Relaxed structures from a DFT study of the aqueous equilibrium [Cu(C3H2O4)(H2O)3] ⇌ [Cu(C3H2O4)(OH)(H2O)2]⁻ + H⁺; ligand, in any protonation state: malonate

They can include metastable forms and fragments. Learned potentials proposed many of the starting structures.

A dissolved species (3 C, 1 Cu, 8 H and 7 O atoms, doublet), relaxed in B3LYP-D4 in a continuum of water:
19
pbc="F F F"
Cu 0.276 -0.755 0.353
O 1.493 0.614 -0.275
C 1.198 1.869 -0.35
O 2.025 2.719 -0.709
C -0.231 2.296 -0.026
C -0.825 1.733 1.261
O -0.715 0.466 1.482
O -1.424 2.487 2.041
H -0.294 3.389 -0.014
H -0.864 1.928 -0.853
O 1.556 -2.149 -0.401
O -0.722 -2.304 1.234
O -1.177 -0.803 -1.431
H 2.1 -1.798 -1.126
H 1.13 -2.949 -0.754
H -1.281 -1.997 1.968
H -0.155 -2.999 1.609
H -0.958 -0.113 -2.077
H -1.131 -1.633 -1.933

A dissolved species (3 C, 1 Cu, 6 H and 6 O atoms, doublet), relaxed in B3LYP-D4 in a continuum of water:
16
pbc="F F F"
Cu -0.415 0.707 -0.457
O -0.339 0.371 1.425
C 0.184 -0.681 1.97
O 0.117 -0.885 3.188
C 0.941 -1.657 1.077
C 0.246 -2.065 -0.217
O -0.267 -1.134 -0.957
O 0.218 -3.254 -0.554
H 1.877 -1.149 0.781
H 1.207 -2.551 1.65
O -0.777 2.64 -0.052
O -0.436 1.187 -2.408
H -0.349 3.291 -0.634
H -0.594 0.42 -2.986
H -1.074 1.869 -2.683
H -0.54 2.891 0.857

A dissolved species (3 C, 1 Cu, 12 H and 9 O atoms, doublet), relaxed in B3LYP-D4 in a continuum of water:
25
pbc="F F F"
Cu -0.319 -0.258 -1.137
O 2.273 1.503 3.351
C 1.522 0.948 2.52
O 1.916 0.099 1.655
C 0.028 1.339 2.577
C -0.815 0.652 1.525
O -0.583 1.026 0.314
O -1.632 -0.237 1.836
H -0.022 2.429 2.429
H -0.348 1.116 3.585
O -1.134 1.064 -2.465
O -2.362 -1.283 -0.572
O 1.878 0.811 -1.199
O 0.666 -1.571 0.082
O 0.036 -1.487 -2.704
H -1.622 1.769 -2.006
H -2.262 -1.007 0.375
H 2.07 0.732 -0.243
H 0.712 -2.155 -2.496
H 0.046 -2.142 0.563
H 0.354 -1.033 -3.503
H -2.316 -2.251 -0.563
H 2.565 0.28 -1.63
H -1.776 0.657 -3.071
H 1.124 -1.002 0.778

A dissolved species (3 C, 1 Cu, 10 H and 8 O atoms, doublet), relaxed in B3LYP-D4 in a continuum of water:
22
pbc="F F F"
Cu -0.883 0.848 0.563
O 1.562 0.547 -2.262
C 1.749 -0.532 -1.63
O 1.176 -1.626 -1.889
C 2.641 -0.491 -0.37
C 1.7 -0.192 0.787
O 1.061 0.928 0.683
O 1.511 -1.003 1.712
H 3.371 0.327 -0.457
H 3.15 -1.448 -0.211
O -1.228 -1.178 -0.464
O -0.914 0.03 2.4
O -2.828 1.346 0.656
O -0.671 1.76 -1.218
H -0.451 -1.446 -1.006
H -1.33 -1.886 0.19
H -1.623 -0.622 2.53
H -0.056 -0.475 2.415
H -3.296 1.316 -0.196
H -3.351 0.795 1.263
H 0.128 1.376 -1.672
H -1.418 1.627 -1.824

A dissolved species (3 C, 1 Cu, 10 H and 8 O atoms, doublet), relaxed in B3LYP-D4 in a continuum of water:
22
pbc="F F F"
Cu -1.322 -0.024 0.182
O 2.535 0.628 -0.825
C 2.081 -0.504 -1.148
O 1.45 -0.75 -2.214
C 2.201 -1.63 -0.097
C 0.991 -1.465 0.809
O -0.149 -1.58 0.207
O 1.1 -1.163 2.011
H 2.147 -2.609 -0.592
H 3.127 -1.537 0.481
O -2.945 1.157 0.083
O 0.179 1.728 0.277
O -1.41 -0.118 2.188
O -1.204 -0.146 -1.822
H -0.135 2.466 -0.267
H -2.99 1.728 -0.704
H -0.261 -0.363 -2.058
H -0.516 -0.491 2.416
H -3.055 1.751 0.846
H 1.049 1.481 -0.109
H -1.413 0.686 -2.278
H -1.461 0.754 2.614

A dissolved species (3 C, 1 Cu, 8 H and 7 O atoms, doublet), relaxed in B3LYP-D4 in a continuum of water:
19
pbc="F F F"
Cu 0.477 0.401 0.113
O 0.062 -1.456 0.46
C -0.727 -2.173 -0.269
O -1.021 -3.339 0.029
C -1.272 -1.558 -1.554
C -1.886 -0.168 -1.41
O -1.206 0.735 -0.787
O -2.993 0.071 -1.914
H -1.997 -2.238 -2.012
H -0.414 -1.454 -2.243
O 1.105 2.246 -0.486
O -0.141 1.196 2.178
O 2.412 0.024 0.649
H 0.363 2.852 -0.65
H 1.689 2.709 0.138
H 0.566 1.677 2.637
H -0.374 0.47 2.778
H 2.868 0.751 1.106
H 2.49 -0.746 1.237

A dissolved species (3 C, 1 Cu, 10 H and 8 O atoms, doublet), relaxed in B3LYP-D4 in a continuum of water:
22
pbc="F F F"
Cu 0.312 -0.438 0.327
O 0.491 1.501 0.365
C -0.277 2.32 -0.266
O -0.169 3.552 -0.149
C -1.323 1.749 -1.219
C -2.179 0.605 -0.682
O -1.591 -0.373 -0.086
O -3.408 0.629 -0.859
H -1.971 2.554 -1.579
H -0.771 1.345 -2.086
O 2.282 -0.647 0.901
O 0.213 -2.494 0.304
O -0.132 -0.46 2.713
O 1.015 -0.638 -1.971
H -0.71 -2.798 0.289
H -1.09 -0.371 2.835
H 1.748 -1.264 -2.078
H 2.841 -0.963 0.17
H 1.369 0.208 -2.284
H 2.66 0.211 1.155
H 0.609 -2.908 1.089
H 0.08 -1.32 3.109

A dissolved species (3 C, 1 Cu, 10 H and 8 O atoms, doublet), relaxed in B3LYP-D4 in a continuum of water:
22
pbc="F F F"
Cu 0.32 -0.408 0.34
O 0.481 1.532 0.341
C -0.298 2.337 -0.296
O -0.194 3.57 -0.202
C -1.351 1.746 -1.23
C -2.186 0.595 -0.677
O -1.581 -0.373 -0.08
O -3.417 0.602 -0.845
H -2.013 2.542 -1.585
H -0.807 1.345 -2.104
O 2.282 -0.535 0.946
O 0.293 -2.472 0.369
O -0.206 -0.448 2.71
O 1.011 -0.692 -1.952
H -0.529 -2.812 -0.023
H -1.094 -0.808 2.859
H 1.836 -1.198 -2.004
H 2.805 -1.166 0.424
H 1.23 0.168 -2.343
H 2.735 0.319 0.847
H 0.303 -2.821 1.276
H 0.379 -1.023 3.228

A dissolved species with 12 outer waters (3 C, 1 Cu, 34 H and 20 O atoms, doublet), relaxed in B3LYP-D4 in a continuum of water:
58
pbc="F F F"
Cu -0.594 -0.785 -0.443
O -0.923 1.087 -0.896
C -1.706 1.555 -1.783
O -1.671 2.764 -2.114
C -2.695 0.629 -2.481
C -3.224 -0.503 -1.615
O -2.369 -1.332 -1.128
O -4.445 -0.614 -1.406
H -3.522 1.221 -2.888
H -2.145 0.178 -3.325
O 1.084 -0.233 0.55
O -0.202 -2.705 0.186
O -1.778 -0.356 1.759
O 0.46 -1.122 -2.528
H -1.025 -3.261 0.142
H -2.699 -0.701 1.665
H 1.088 -1.852 -2.358
H 1.922 -0.438 0.046
H 1.028 -0.322 -2.629
H 1.127 0.748 0.733
H 0.051 -2.651 1.141
H -1.316 -0.964 2.361
O 2.204 1.041 -2.584
H 2.716 0.579 -1.888
H 1.827 1.843 -2.161
O 4.887 -0.395 1.463
H 4.735 -1.061 2.15
H 4.447 0.427 1.799
O 2.063 -3.157 -1.372
H 2.27 -4.068 -1.628
H 1.29 -3.207 -0.766
O 3.344 -0.774 -0.749
H 3.971 -0.756 0.016
H 3.135 -1.711 -0.951
O 0.991 3.34 -1.46
H 1.266 4.224 -1.745
H 0.036 3.26 -1.698
O 3.71 1.951 2.251
H 3.621 2.064 3.209
H 2.811 2.129 1.884
O -1.249 2.268 2.236
H -1.497 1.315 2.112
H -1.399 2.463 3.173
O -4.363 -1.3 1.353
H -4.265 -2.263 1.415
H -4.489 -1.136 0.391
O 0.562 -1.902 2.669
H 1.271 -2.291 3.203
H 0.982 -1.207 2.114
O 1.249 2.372 1.111
H 1.154 2.822 0.238
H 0.378 2.454 1.567
O -2.66 -3.784 -0.033
H -2.794 -4.47 -0.704
H -2.808 -2.926 -0.498
O -2.09 4.206 0.372
H -1.923 3.79 -0.496
H -1.831 3.517 1.022

A dissolved species with 12 outer waters (3 C, 1 Cu, 32 H and 19 O atoms, doublet), relaxed in B3LYP-D4 in a continuum of water:
55
pbc="F F F"
Cu -0.407 -0.478 0.074
O 1.179 0.599 -0.375
C 1.263 1.875 -0.299
O 2.301 2.481 -0.64
C 0.06 2.671 0.174
C -0.702 2.093 1.358
O -0.967 0.846 1.388
O -1.085 2.865 2.266
H 0.354 3.703 0.384
H -0.649 2.69 -0.674
O 0.379 -1.987 -0.984
O -1.702 -1.785 0.907
O -1.763 0.284 -1.618
H 1.051 -1.659 -1.636
H -0.303 -2.453 -1.533
H -2.135 -1.452 1.745
H -1.222 -2.63 1.153
H -2.542 -0.306 -1.576
H -1.317 0.033 -2.464
O -2.583 1.503 4.126
H -2.023 2.008 3.482
H -2.071 1.492 4.948
O -3.493 -1.924 -1.151
H -2.998 -1.978 -0.3
H -4.405 -2.191 -0.962
O 1.915 -2.476 2.281
H 2.417 -2.005 1.568
H 2.588 -2.938 2.803
O -0.289 -3.91 1.62
H -0.097 -4.477 0.859
H 0.567 -3.453 1.827
O 3.739 0.965 -2.422
H 3.875 1.532 -3.196
H 3.272 1.536 -1.763
O -0.542 5.571 2.297
H -1.124 5.926 2.985
H -0.737 4.605 2.279
O -1.508 -3.035 -2.631
H -2.349 -2.778 -2.181
H -1.579 -3.981 -2.826
O -2.984 -1.021 3.12
H -2.819 -1.639 3.848
H -2.802 -0.121 3.496
O 3.254 -1.077 0.336
H 2.581 -0.433 0.015
H 3.43 -1.642 -0.43
O -0.542 -0.701 -3.91
H -0.898 -1.582 -3.674
H 0.406 -0.761 -3.658
O 2.058 -1.105 -2.927
H 2.682 -0.348 -2.762
H 2.574 -1.775 -3.4
O 2.65 5.201 -0.278
H 3.52 5.389 -0.658
H 2.521 4.234 -0.415

A dissolved species (3 C, 1 Cu, 5 H and 6 O atoms, charge -1, doublet), relaxed in B3LYP-D4 in a continuum of water:
15
pbc="F F F"
Cu -0.458 -1.088 -0.124
O 1.029 -0.646 1.079
C 1.537 0.531 1.209
O 2.534 0.75 1.916
C 0.854 1.693 0.493
C 0.56 1.468 -0.987
O -0.043 0.381 -1.326
O 0.874 2.34 -1.813
H -0.121 1.842 0.991
H 1.446 2.606 0.62
O -1.02 -2.562 0.908
O -1.858 -1.648 -1.53
H -0.476 -2.602 1.708
H -2.587 -2.164 -1.148
H -2.271 -0.901 -1.996

A dissolved species (3 C, 1 Cu, 7 H and 7 O atoms, charge -1, doublet), relaxed in B3LYP-D4 in a continuum of water:
18
pbc="F F F"
Cu -0.796 -0.028 0.481
O -0.535 -0.043 -1.493
C 0.511 0.42 -2.078
O 0.69 0.329 -3.306
C 1.553 1.134 -1.219
C 2.031 0.345 -0.001
O 1.14 -0.135 0.791
O 3.25 0.213 0.201
H 2.412 1.421 -1.836
H 1.077 2.054 -0.837
O -0.976 0.216 2.556
O -0.92 -2.411 0.726
O -2.668 0.279 0.364
H -2.918 0.3 -0.57
H -1.732 0.783 2.782
H -1.724 -2.718 0.278
H -0.195 -2.807 0.216
H -0.198 0.648 2.945

A dissolved species (3 C, 1 Cu, 9 H and 8 O atoms, charge -1, doublet), relaxed in B3LYP-D4 in a continuum of water:
21
pbc="F F F"
Cu -0.124 1.569 -0.096
O -0.679 0.132 -1.33
C 0.103 -0.863 -1.557
O 1.262 -0.743 -2.003
C -0.458 -2.222 -1.158
C -0.712 -2.148 0.361
O 0.265 -2.403 1.117
O -1.843 -1.747 0.756
H -1.407 -2.383 -1.688
H 0.258 -3.017 -1.4
O -1.782 1.004 0.998
O 0.172 3.189 0.818
O 1.33 0.212 1.278
O 1.459 1.911 -1.397
H -1.857 0.015 0.955
H -1.711 1.228 1.94
H -0.437 3.263 1.567
H 1.244 0.563 2.177
H 1.032 -0.722 1.342
H 2.269 2.164 -0.925
H 1.616 0.998 -1.755

A dissolved species (3 C, 1 Cu, 5 H and 6 O atoms, charge -1, doublet), relaxed in B3LYP-D4 in a continuum of water:
15
pbc="F F F"
Cu -0.574 0.461 -0.903
O 0.138 1.47 0.624
C 0.83 0.955 1.581
O 1.193 1.616 2.567
C 1.243 -0.51 1.466
C 0.118 -1.481 1.115
O -0.629 -1.199 0.104
O -0.026 -2.517 1.783
H 1.736 -0.83 2.39
H 1.979 -0.568 0.644
O -0.681 1.981 -2.012
O -1.296 -0.641 -2.491
H -0.349 2.745 -1.52
H -1.811 -0.102 -3.114
H -1.871 -1.381 -2.235

A dissolved species (3 C, 1 Cu, 9 H and 8 O atoms, charge -1, doublet), relaxed in B3LYP-D4 in a continuum of water:
21
pbc="F F F"
Cu -0.759 -0.73 -1.093
O 0.733 0.563 -0.815
C 0.795 1.324 0.215
O -0.2 1.797 0.81
C 2.183 1.583 0.76
C 2.655 0.445 1.692
O 1.941 -0.6 1.797
O 3.738 0.627 2.295
H 2.21 2.524 1.327
H 2.911 1.653 -0.063
O -2.405 0.405 0.199
O -1.216 -0.121 -2.826
O -1.923 -2.416 -1.453
O -0.111 -1.685 0.576
H -2.969 0.887 -0.425
H -1.694 1.05 0.459
H -0.743 0.708 -2.992
H -2.358 -2.776 -0.663
H -2.639 -2.222 -2.081
H 0.653 -1.212 1.034
H -0.801 -1.804 1.246

A dissolved species (3 C, 1 Cu, 5 H and 6 O atoms, charge -1, doublet), relaxed in B3LYP-D4 in a continuum of water:
15
pbc="F F F"
Cu 0.305 -1.099 -0.216
O 1.053 0.357 -1.315
C 0.778 1.605 -1.161
O 1.335 2.497 -1.822
C -0.302 1.985 -0.151
C -0.145 1.362 1.232
O 0.053 0.09 1.302
O -0.239 2.077 2.242
H -1.261 1.615 -0.558
H -0.364 3.074 -0.064
O 0.553 -2.308 -1.643
O -0.331 -2.573 1.072
H 0.303 -3.205 -1.378
H -0.871 -2.197 1.788
H -0.867 -3.279 0.674

A dissolved species (3 C, 1 Cu, 7 H and 7 O atoms, charge -1, doublet), relaxed in B3LYP-D4 in a continuum of water:
18
pbc="F F F"
Cu -0.698 -1.661 0.021
O 1.746 3.326 1.405
C 1.173 2.26 1.077
O 1.285 1.163 1.702
C 0.256 2.339 -0.168
C -0.059 0.99 -0.769
O -0.897 0.27 -0.113
O 0.507 0.609 -1.82
H 0.725 2.996 -0.911
H -0.681 2.81 0.169
O -1.011 -3.455 0.421
O -0.463 -1.849 -2.013
O 0.322 -1.293 1.768
H -1.309 -1.901 -2.489
H -1.193 -3.946 -0.394
H 0.614 -0.329 1.742
H -0.221 -1.396 2.565
H -0.094 -0.934 -2.193

A dissolved species (3 C, 1 Cu, 3 H and 5 O atoms, charge -1, doublet), relaxed in B3LYP-D4 in a continuum of water:
12
pbc="F F F"
Cu -0.897 -1.324 0.643
O 0.611 -1.459 -0.481
C 1.274 -0.453 -0.958
O 2.185 -0.598 -1.781
C 0.936 0.94 -0.436
C -0.543 1.313 -0.383
O -1.374 0.474 0.148
O -0.912 2.416 -0.803
H 1.483 1.691 -1.014
H 1.304 0.979 0.606
O -2.104 -2.108 1.765
H -1.964 -1.87 2.694

A dissolved species (3 C, 1 Cu, 7 H and 7 O atoms, charge -1, doublet), relaxed in B3LYP-D4 in a continuum of water:
18
pbc="F F F"
Cu -0.14 0.532 -0.645
O 0.752 1.28 0.979
C 1.391 0.57 1.835
O 1.876 1.045 2.878
C 1.583 -0.917 1.532
C 0.3 -1.669 1.184
O -0.457 -1.174 0.271
O 0.039 -2.736 1.767
H 2.087 -1.408 2.371
H 2.24 -0.98 0.647
O 0.303 2.1 -1.63
O -0.824 -0.453 -2.37
O -2.36 1.163 -0.054
H -0.078 2.045 -2.518
H -2.974 0.431 -0.222
H -0.799 -1.414 -2.231
H -2.665 1.874 -0.641
H -0.274 -0.289 -3.154

A dissolved species (3 C, 1 Cu, 9 H and 8 O atoms, charge -1, doublet), relaxed in B3LYP-D4 in a continuum of water:
21
pbc="F F F"
Cu 0.629 1.51 0.465
O 1.127 0.111 -0.829
C 0.241 -0.435 -1.582
O -0.619 0.214 -2.219
C 0.263 -1.947 -1.623
C -0.126 -2.625 -0.288
O -0.288 -3.865 -0.328
O -0.255 -1.917 0.762
H -0.397 -2.329 -2.413
H 1.289 -2.279 -1.85
O 0.528 2.962 1.654
O 1.276 0.09 1.827
O -0.103 2.606 -1.127
O -1.614 0.496 0.815
H 0.732 2.666 2.553
H 0.819 -0.726 1.487
H 0.93 0.238 2.722
H -0.428 1.855 -1.7
H -0.884 3.127 -0.88
H -1.278 -0.43 0.815
H -1.84 0.677 1.739

A dissolved species (3 C, 1 Cu, 5 H and 6 O atoms, charge -1, doublet), relaxed in B3LYP-D4 in a continuum of water:
15
pbc="F F F"
Cu 0.082 -1.1 0.354
O -1.14 0.407 0.474
C -1.044 1.51 -0.185
O -1.91 2.397 -0.127
C 0.206 1.73 -1.032
C 0.567 0.579 -1.969
O 0.618 -0.609 -1.479
O 0.83 0.822 -3.159
H 0.109 2.659 -1.604
H 1.05 1.843 -0.329
O -0.677 -1.622 2.196
O 1.234 -2.594 0.287
H 1.162 -3.122 1.096
H -1.032 -0.851 2.669
H -0.055 -2.049 2.808

A dissolved species with 12 outer waters (3 C, 1 Cu, 31 H and 19 O atoms, charge -1, doublet), relaxed in B3LYP-D4 in a continuum of water:
54
pbc="F F F"
Cu -0.338 0.447 0.559
O -0.229 0.008 -1.395
C 0.673 0.465 -2.176
O 0.666 0.241 -3.408
C 1.768 1.337 -1.579
C 2.395 0.763 -0.314
O 1.62 0.362 0.613
O 3.642 0.719 -0.205
H 2.533 1.558 -2.327
H 1.287 2.29 -1.291
O -0.22 1.254 2.453
O -0.407 -1.597 1.636
O -2.234 0.753 0.436
H -2.424 1.206 -0.41
H -1.025 1.698 2.778
H -1.185 -1.557 2.244
H -0.535 -2.381 1.049
H 0.58 1.804 2.669
O 3.823 0.402 2.647
H 3.867 0.458 1.667
H 3.177 -0.324 2.812
O -2.747 1.916 -2.155
H -3.657 2.196 -2.334
H -2.549 1.241 -2.848
O -2.061 -0.031 -4.051
H -2.273 -0.826 -3.522
H -1.085 0.043 -3.944
O -3.699 -1.397 0.056
H -4.576 -1.068 -0.186
H -3.151 -0.57 0.246
O -0.637 -3.668 -0.151
H -1.22 -4.392 0.123
H -1.131 -3.194 -0.866
O -2.522 -1.251 3.384
H -2.2 -1.326 4.295
H -2.753 -0.296 3.274
O 3.127 0.226 -4.655
H 3.182 -0.633 -5.1
H 2.23 0.239 -4.241
O 1.951 -1.65 3.102
H 1.673 -1.725 4.027
H 1.108 -1.62 2.585
O 2.093 2.527 2.975
H 2.756 1.791 2.912
H 2.185 2.878 3.874
O 5.088 0.445 -2.617
H 4.394 0.362 -3.307
H 4.593 0.57 -1.778
O -2.978 1.413 2.81
H -2.813 1.253 1.822
H -3.823 1.879 2.884
O -1.951 -2.055 -1.955
H -1.305 -1.326 -1.797
H -2.682 -1.855 -1.32

A dissolved species with 12 outer waters (3 C, 1 Cu, 31 H and 19 O atoms, charge -1, doublet), relaxed in B3LYP-D4 in a continuum of water:
54
pbc="F F F"
Cu -0.646 0.246 0.556
O -0.405 -0.119 -1.387
C 0.535 0.361 -2.108
O 0.57 0.185 -3.346
C 1.61 1.21 -1.448
C 2.126 0.724 -0.099
O 1.308 0.245 0.749
O 3.347 0.847 0.16
H 2.446 1.361 -2.139
H 1.153 2.199 -1.262
O -0.685 1.29 2.316
O -0.659 -1.958 1.39
O -2.566 0.337 0.375
H -2.795 0.686 -0.511
H -1.597 1.339 2.692
H -1.596 -2.216 1.245
H -0.157 -2.508 0.739
H -0.042 0.97 3.02
O 0.5 -3.427 -0.625
H 0.501 -4.386 -0.49
H -0.283 -3.245 -1.198
O 2.707 0.963 -4.905
H 1.94 0.693 -4.347
H 2.454 0.711 -5.806
O -1.722 -2.443 -1.973
H -1.274 -1.578 -1.815
H -2.387 -2.485 -1.252
O 3.607 0.864 2.93
H 3.552 0.802 1.944
H 4.229 0.168 3.189
O 1.095 0.453 4.084
H 1.983 0.576 3.672
H 0.932 -0.521 4.069
O -3.378 1.384 2.623
H -3.804 0.679 3.133
H -3.203 0.987 1.712
O -3.187 1.298 -2.278
H -4.13 1.375 -2.488
H -2.825 0.685 -2.962
O -2.041 -0.466 -4.134
H -2.184 -1.29 -3.633
H -1.098 -0.251 -3.942
O 5.202 1.72 -1.674
H 4.532 1.413 -1.016
H 6.015 1.831 -1.16
O -3.229 -2.173 0.386
H -3.089 -1.167 0.381
H -4.126 -2.332 0.713
O 0.48 -2.219 3.85
H -0.184 -2.52 4.488
H 0.005 -2.176 2.981
O 0.464 3.63 1.283
H 0.02 2.852 1.685
H -0.021 4.394 1.629

A dissolved species with 12 outer waters (3 C, 1 Cu, 29 H and 18 O atoms, charge -1, doublet), relaxed in B3LYP-D4 in a continuum of water:
51
pbc="F F F"
Cu -0.471 -0.305 0.423
O 1.365 0.014 1.139
C 1.975 1.144 1.087
O 3.167 1.273 1.423
C 1.186 2.362 0.622
C 0.488 2.175 -0.716
O -0.233 1.14 -0.887
O 0.62 3.05 -1.604
H 0.392 2.532 1.369
H 1.833 3.242 0.595
O -0.602 -2.045 1.272
O -2.263 -0.694 -0.448
H 0.112 -2.185 1.911
H -2.484 -1.645 -0.586
H -2.545 -0.143 -1.217
O 3.026 4.529 -1.606
H 3.551 4.14 -0.872
H 2.175 4.041 -1.589
O -1.004 -4.791 -1.986
H -0.242 -4.265 -1.624
H -0.834 -5.705 -1.712
O 4.591 3.42 0.479
H 4.676 4.064 1.198
H 4.074 2.672 0.868
O 0.808 -3.108 -0.905
H 0.307 -2.773 -0.123
H 1.677 -3.397 -0.541
O -2.552 -3.375 -0.119
H -1.827 -3.104 0.491
H -2.106 -3.937 -0.793
O 3.239 -3.77 0.266
H 3.108 -3.176 1.049
H 3.248 -4.668 0.63
O 2.71 -2.048 2.314
H 3.486 -1.675 2.758
H 2.261 -1.273 1.891
O -2.638 -1.402 2.931
H -1.916 -1.731 2.325
H -3.464 -1.675 2.503
O -1.6 1.042 2.009
H -2.145 0.328 2.404
H -2.207 1.558 1.427
O -3.085 1.194 -2.213
H -2.427 1.691 -2.768
H -3.891 1.123 -2.746
O -1.198 2.576 -3.596
H -0.516 2.78 -2.905
H -1.507 3.438 -3.912
O -3.112 2.539 0.234
H -3.179 2.078 -0.635
H -4.025 2.743 0.485

A dissolved species with 12 outer waters (3 C, 1 Cu, 29 H and 18 O atoms, charge -1, doublet), relaxed in B3LYP-D4 in a continuum of water:
51
pbc="F F F"
Cu -0.169 -0.182 -0.499
O 1.249 0.328 0.814
C 1.642 1.535 1.018
O 2.574 1.822 1.79
C 0.901 2.661 0.305
C 0.712 2.471 -1.194
O 0.355 1.331 -1.632
O 0.883 3.449 -1.96
H -0.114 2.702 0.74
H 1.394 3.618 0.505
O -0.983 -1.468 0.697
O -1.859 -0.325 -1.671
H -0.299 -1.918 1.213
H -2.187 -1.251 -1.663
H -1.727 -0.052 -2.624
O -0.216 2.846 -4.411
H 0.189 3.097 -3.542
H -0.789 3.591 -4.649
O 1.121 -1.608 -1.768
H 0.912 -2.549 -1.527
H 2.058 -1.493 -1.549
O 0.362 -4.132 -1.083
H -0.597 -3.924 -1.068
H 0.628 -4.182 -0.133
O -2.22 -3.004 -0.976
H -1.799 -2.488 -0.212
H -3.033 -3.398 -0.626
O -0.348 -0.717 4.351
H -1.066 -0.43 3.734
H -0.769 -1.356 4.946
O -2.996 1.604 0.181
H -2.734 0.985 -0.527
H -2.749 1.133 1.005
O -1.564 0.467 -4.205
H -1.075 1.328 -4.27
H -1.031 -0.163 -4.713
O -2.223 0.013 2.439
H -1.779 -0.601 1.763
H -3.057 -0.421 2.674
O 1.698 5.938 -1.122
H 1.405 5.043 -1.415
H 1.657 6.485 -1.92
O 1.566 -1.719 2.617
H 0.892 -1.442 3.284
H 1.531 -1 1.943
O 3.846 -0.127 3.312
H 3.187 -0.846 3.235
H 3.438 0.584 2.766
O 1.234 -4.222 1.547
H 0.609 -4.685 2.125
H 1.341 -3.325 1.954

A dissolved species with 12 outer waters (3 C, 1 Cu, 33 H and 20 O atoms, charge -1, doublet), relaxed in B3LYP-D4 in a continuum of water:
57
pbc="F F F"
Cu 0.089 -0.554 0.444
O 0.868 -2.323 -0.109
C 1.949 -2.466 -0.785
O 2.07 -3.328 -1.676
C 3.132 -1.572 -0.446
C 2.868 -0.073 -0.44
O 1.799 0.372 0.113
O 3.73 0.688 -0.922
H 3.434 -1.826 0.586
H 3.973 -1.792 -1.112
O 0.742 -0.856 2.798
O -0.503 -0.21 -2.047
O -1.66 -1.33 0.777
O -0.692 1.378 0.754
H 0.068 -1.512 3.072
H 0.466 -0.009 3.202
H -1.452 0.04 -2.146
H -0.422 -1.104 -2.452
H -1.867 -1.985 0.086
H -1.678 1.327 0.689
H -0.387 1.915 -0.026
O 2.73 3.186 -1.598
H 2.78 3.755 -0.796
H 3.128 2.326 -1.321
O -2.235 -3.584 -1.074
H -1.716 -4.089 -0.4
H -3.051 -4.085 -1.216
O -0.4 -2.843 -3.028
H 0.441 -3.146 -2.626
H -1.091 -3.168 -2.407
O 0.116 2.443 -1.603
H 1.063 2.742 -1.637
H 0.112 1.516 -1.927
O -1.29 -2.794 2.893
H -1.539 -2.218 2.096
H -2.068 -2.814 3.468
O 2.763 4.634 0.786
H 2.634 3.807 1.32
H 1.932 5.125 0.877
O 0.072 1.821 3.337
H -0.331 1.814 2.437
H -0.518 2.343 3.901
O -3.108 0.759 -2.237
H -2.869 1.693 -2.435
H -3.314 0.754 -1.275
O -0.483 -4.538 0.808
H -0.828 -4.148 1.64
H 0.082 -3.813 0.451
O 2.514 2.256 2.069
H 1.739 2.224 2.668
H 2.269 1.638 1.345
O -2.178 3.357 -2.754
H -1.3 3.155 -2.347
H -2.577 4.022 -2.173
O -3.285 0.633 0.52
H -3.969 0.682 1.203
H -2.755 -0.226 0.674

A dissolved species with 12 outer waters (3 C, 1 Cu, 33 H and 20 O atoms, charge -1, doublet), relaxed in B3LYP-D4 in a continuum of water:
57
pbc="F F F"
Cu -0.93 -0.176 0.424
O -0.211 -2.041 0.217
C 1.049 -2.281 0.157
O 1.528 -3.21 -0.522
C 1.976 -1.369 0.947
C 1.973 0.067 0.441
O 0.87 0.578 0.046
O 3.04 0.719 0.438
H 1.624 -1.332 1.991
H 2.999 -1.759 0.937
O -0.53 0.075 2.811
O -1.274 -0.252 -2.133
O -2.714 -0.834 0.85
O -1.738 1.711 0.289
H -1.324 0.521 3.141
H 0.232 0.639 3.109
H -2.193 -0.598 -2.093
H -0.729 -1.016 -2.406
H -2.623 -1.674 1.322
H -2.429 1.816 0.983
H -1.13 2.491 0.34
O 2.353 3.185 1.573
H 1.531 3.484 1.124
H 2.661 2.421 1.038
O -0.25 1.471 -3.992
H 0.307 0.776 -4.41
H -0.78 0.943 -3.349
O -3.788 1.232 2.058
H -3.451 0.35 1.71
H -3.585 1.233 3.005
O -3.701 -1.386 -1.489
H -4.628 -1.13 -1.594
H -3.431 -1.156 -0.539
O 0.193 -2.661 -3.008
H 0.8 -2.869 -2.268
H -0.65 -3.067 -2.708
O 5.378 -0.239 1.527
H 5.969 0.529 1.532
H 4.537 0.097 1.133
O 1.188 2.563 -1.889
H 1.14 1.812 -1.256
H 0.698 2.244 -2.684
O -0.001 3.812 0.168
H -0.358 4.705 0.051
H 0.37 3.539 -0.713
O 1.171 -0.8 -4.845
H 0.784 -1.476 -4.244
H 0.977 -1.121 -5.739
O 1.568 1.573 3.629
H 1.838 2.221 2.928
H 1.356 2.11 4.407
O -0.539 -2.596 3.509
H -0.521 -1.634 3.294
H -0.67 -2.63 4.468
O -1.92 -3.565 -1.413
H -2.672 -2.949 -1.532
H -1.339 -3.096 -0.77
